Relaxed crystal structures

Sr2CrMoO6 (I4/m), relaxed in r2SCAN+U:
{"group": "I4/m", "cell": {"a": 5.591, "c": 7.719}, "sites": [["Sr", "4d", 0, 0.5, 0.25], ["Cr", "2a", 0, 0, 0], ["Mo", "2b", 0, 0, 0.5], ["O", "4e", 0, 0, 0.2541], ["O", "8h", 0.2725, 0.2243, 0]]}

Sr2CrWO6 (P21/c), relaxed in r2SCAN+U:
{"group": "P2_1/n", "cell": {"a": 5.555, "b": 5.527, "c": 7.905, "beta": 90.26}, "sites": [["Sr", "4e", -0.0005, 0.4936, 0.2512], ["W", "2a", 0, 0, 0], ["Cr", "2d", 0, 0, 0.5], ["O", "4e", 0.0353, -0.0001, 0.2511], ["O", "4e", 0.2332, 0.2551, -0.0171], ["O", "4e", 0.2632, -0.2407, -0.0193]]}

Fe2CrO4 (Imma), relaxed in r2SCAN+U:
{"group": "Imma", "cell": {"a": 5.89, "b": 5.926, "c": 8.617}, "sites": [["Fe", "4a", 0, 0, 0], ["Fe", "4e", 0, 0.25, 0.6244], ["Cr", "4c", 0.25, 0.25, 0.25], ["O", "8h", 0, 0.0213, 0.236], ["O", "8i", 0.2332, 0.25, 0.0179]]}

Fe2CrO4 (Cmc21), relaxed in r2SCAN+U:
{"group": "Cmc2_1", "cell": {"a": 2.904, "b": 9.583, "c": 9.794}, "sites": [["Fe", "4a", 0, 0.3836, 0.25], ["Cr", "4a", 0, 0.1251, 0.0856], ["Fe", "4a", 0, 0.1382, 0.4361], ["O", "4a", 0, 0.039, 0.2682], ["O", "4a", 0, 0.2411, 0.6255], ["O", "4a", 0, 0.2175, 0.9015], ["O", "4a", 0, 0.4868, 0.0319]]}
